Relaxed surfaces of RuIrLa2O7 (Imma)

Miller indices refer to the conventional cell with roughly a = 7.4 Å, b = 7.4 Å, c = 10.5 Å. A slab's termination, or an adsorbate's site, needn't be the most stable one. Unless it was free, the lattice is the bulk crystal's, which may come from another functional.

A (011) slab (4 Ir, 8 La, 28 O and 4 Ru atoms, net moment 1.4 μB), relaxed in r2SCAN with the first 18 atoms held:
44
Lattice="7.3748 0 0 -3.6815 6.4365 0 0 0 26.2899" pbc="T T F"
O 1.502 1.258 11.431
O 5.887 1.279 11.429
O 0.003 3.875 11.446
Ru 0 0 11.912
La 3.687 0 11.912
Ir -1.841 3.218 11.912
Ir 1.847 3.218 11.912
O 3.69 2.561 12.378
O -2.193 5.158 12.395
O 2.191 5.179 12.393
O 0.003 0.423 13.895
O -1.496 3.024 13.921
O 1.494 3.033 13.902
O 3.69 0.018 14.182
Ru 0.006 2.154 14.95
La 3.693 2.154 14.95
La -1.835 5.373 14.95
La 1.853 5.373 14.95
O -0.001 2.137 8.004
O 3.678 2.567 8.003
O -2.213 5.145 8.005
O 2.208 5.145 8.024
La 1.801 1.072 8.827
La 5.553 1.096 8.822
La -0.001 4.245 8.804
Ru 3.691 4.275 8.877
O 0.003 6.418 9.628
O 2.198 3.374 9.99
O 5.215 3.394 9.952
O 3.695 6.005 10.022
O 1.533 1.269 15.924
O 5.863 1.279 15.928
O 0.008 3.909 15.918
O 3.695 4.299 15.907
O 3.696 1.826 17.467
O -1.547 5.532 17.498
O 1.567 5.535 17.493
Ru 0.009 4.203 17.819
Ir 1.778 1.112 17.866
Ir 5.612 1.114 17.868
La 3.695 4.291 18.138
O -1.433 3.012 18.322
O 1.452 3.014 18.32
O 0.007 0.459 18.383

A (101) slab (4 Ir, 8 La, 28 O and 4 Ru atoms, net moment 1.4 μB), relaxed in r2SCAN with the first 18 atoms held:
44
Lattice="7.415 0 0 3.6805 6.4438 0 0 0 26.2171" pbc="T T F"
O 1.501 1.26 11.404
O 5.914 1.282 11.422
O 7.397 3.896 11.425
Ru 0 0 11.883
La 3.707 0 11.883
Ir 1.84 3.222 11.883
Ru 5.548 3.222 11.883
O 3.699 2.547 12.341
O 5.182 5.162 12.344
O 9.595 5.183 12.362
O 7.439 0.411 13.861
O 5.894 3.032 13.862
O 8.91 3.019 13.855
O 3.731 0.01 14.154
La 3.717 2.154 14.901
Ir 7.424 2.154 14.901
La 5.557 5.376 14.901
La 9.265 5.376 14.901
O 7.401 2.147 8.009
O 3.673 2.561 8.01
O 5.145 5.144 8.01
O 9.577 5.153 8.006
La 1.807 1.094 8.823
La 5.576 1.091 8.811
La 7.402 4.254 8.813
Ir 3.676 4.296 8.9
O 7.373 6.434 9.587
O 2.19 3.421 9.956
O 5.193 3.415 9.956
O 3.653 6.037 9.953
O 1.539 1.262 15.856
O 5.887 1.26 15.854
O 7.41 3.93 15.857
O 3.706 4.3 15.854
O 5.873 5.565 17.442
O 3.721 1.834 17.457
O 8.986 5.545 17.456
Ru 1.797 1.139 17.762
Ir 5.658 1.135 17.804
Ru 7.425 4.222 17.761
La 3.723 4.316 18.078
O 8.874 3.001 18.229
O 7.47 0.469 18.264
O 5.978 3.04 18.268

A (010) slab (6 Ir, 12 La, 42 O and 6 Ru atoms, net moment 0.3 μB), relaxed in r2SCAN with the first 32 atoms held:
66
Lattice="7.3748 0 0 0 10.4997 0 0 0 26.8116" pbc="T T F"
O 3.69 1.819 11.544
Ir 1.847 2.625 11.544
Ir 5.534 2.625 11.544
O 0.003 3.431 11.544
O 3.69 6.052 11.544
O 0.003 6.549 11.544
La 1.847 7.875 11.544
La 5.534 7.875 11.544
O 3.69 9.201 11.544
O 0.003 9.698 11.544
O 1.494 1.323 13.06
O 5.879 1.304 13.07
O 2.191 3.946 13.07
O 5.182 3.927 13.06
Ru 0.006 0 13.406
La 3.693 0 13.406
La 0.006 5.25 13.406
Ru 3.693 5.25 13.406
O 5.195 6.554 13.741
O 1.508 9.195 13.741
O 2.205 6.572 13.752
O 5.893 9.177 13.752
O 0.009 0.802 15.268
O 3.696 1.299 15.268
La 1.853 2.625 15.268
La 5.54 2.625 15.268
O 0.009 3.951 15.268
O 3.696 4.448 15.268
O 0.009 7.069 15.268
Ir 1.853 7.875 15.268
Ir 5.54 7.875 15.268
O 3.696 8.681 15.268
O 7.254 7.253 8.536
O 3.57 8.484 8.534
Ir 5.382 7.813 8.558
Ir 1.697 7.921 8.552
O 5.039 5.934 8.696
O 1.361 9.8 8.739
O 2.186 6.109 8.97
O 5.863 9.631 8.995
La 3.66 0.276 9.605
La 7.349 4.969 9.599
Ru 7.348 0.165 9.788
Ru 3.661 5.092 9.784
O 1.488 1.331 10.121
O 5.868 1.345 10.099
O 2.175 3.921 10.112
O 5.194 3.943 10.138
O 2.14 6.556 16.727
O 5.217 6.594 16.706
O 1.53 9.157 16.704
O 5.828 9.194 16.729
Ru 0.013 0.01 17.142
Ru 3.7 5.24 17.141
La 3.716 0.202 17.395
O 1.477 1.187 17.394
O 5.945 1.208 17.407
O 2.256 4.043 17.407
O 5.164 4.062 17.394
La 0.027 5.048 17.395
O 3.706 6.175 18.804
La 1.862 7.869 18.781
La 5.549 7.882 18.781
O 0.02 9.576 18.805
O 0.014 6.528 19.077
O 3.701 9.223 19.077

A (031) slab (10 Ir, 20 La, 70 O and 10 Ru atoms, net moment 1.5 μB), relaxed in r2SCAN with the first 44 atoms held:
110
Lattice="7.3748 0 0 -3.6815 16.1839 0 0 0 28.5462" pbc="T T F"
O 0.003 6.801 11.935
O 3.69 6.318 12.049
O -1.496 12.267 12.211
O 1.494 12.282 12.196
O 0.003 3.767 12.652
Ir 1.847 2.983 12.837
Ir 5.534 2.983 12.837
Ru 0.006 11.075 12.837
La 3.693 11.075 12.837
O 3.69 2.199 13.023
O -1.482 9.867 13.478
O 1.508 9.883 13.464
O 3.696 15.832 13.626
O 0.009 15.348 13.74
O 2.191 4.619 14.019
O 5.182 4.599 14.013
La 0.006 5.966 14.045
Ru 3.693 5.966 14.045
La -1.835 14.058 14.045
La 1.853 14.058 14.045
O 2.205 7.332 14.078
O 5.195 7.312 14.072
O 3.696 12.767 14.35
O 0.009 12.284 14.465
O 5.879 2.049 14.627
O 1.494 2.064 14.612
O 3.696 9.733 15.068
Ru 0.006 0.857 15.253
La 3.693 0.857 15.253
Ir -1.835 8.949 15.253
Ir 1.853 8.949 15.253
O 0.009 8.165 15.439
O -2.173 15.849 15.88
O 2.211 15.833 15.894
O 3.696 5.614 16.042
O 0.009 5.13 16.156
O -1.49 10.585 16.435
O 1.5 10.565 16.429
La 1.853 3.84 16.461
La 5.54 3.84 16.461
Ru 0.012 11.932 16.461
La 3.699 11.932 16.461
O -1.476 13.298 16.494
O 1.514 13.278 16.488
O -1.472 9.51 8.287
O 1.489 9.505 8.299
O 3.697 8.133 8.405
Ir 1.864 7.69 8.714
Ir 5.532 7.695 8.714
O 0.007 3.358 8.788
O 3.697 3.682 8.946
O 0.011 7.212 8.965
La 3.695 10.573 9.034
Ru 0.006 10.505 9.213
La 1.845 2.105 9.322
La 5.545 2.102 9.324
O 3.694 0.784 9.378
O -1.456 11.753 9.361
O 1.468 11.756 9.353
O 2.26 6.027 9.589
O 5.133 6.036 9.602
O 0.007 0.407 9.745
La 0.008 5.062 10.277
O 0.006 13.975 10.283
Ru 3.695 4.953 10.369
Ir -1.766 13.24 10.543
Ir 1.78 13.245 10.532
O 3.692 12.442 10.679
O 2.172 3.897 11.075
O 5.218 3.9 11.076
O 3.692 9.496 11.09
O 0.005 9.872 11.098
La 0.01 16.153 11.509
Ru 0.005 0.044 11.62
O 1.519 1.368 11.675
O 5.866 1.369 11.674
O -2.171 14.868 11.671
O 2.191 14.868 11.666
La 1.884 8.108 11.789
La 5.488 8.091 11.784
O 0.011 2.093 16.763
O 3.694 2.444 16.965
O 2.173 8.066 17.011
O 5.192 8.091 16.992
O 0.017 15.71 17.465
Ru 3.695 6.846 17.677
Ir -1.827 14.89 17.66
Ir 1.859 14.88 17.662
La 0.013 6.84 17.784
O 3.705 14.08 17.887
O 2.225 5.756 18.176
O 5.18 5.763 18.161
O 0.014 11.479 18.361
Ru 0.009 1.667 18.629
O 1.46 0.311 18.718
O 5.935 0.302 18.72
O 3.696 11.256 18.699
O 5.896 2.82 18.849
O 1.482 2.829 18.853
La 1.874 9.736 18.947
La 3.705 1.456 18.954
La -1.846 9.749 18.96
O 3.704 8.162 19.153
O 0.01 8.52 19.303
O -1.44 13.873 19.332
O 1.473 13.862 19.333
Ru 0.016 12.621 19.865
La 3.711 13.012 20.055
O -1.493 11.655 20.589
O 1.504 11.651 20.597
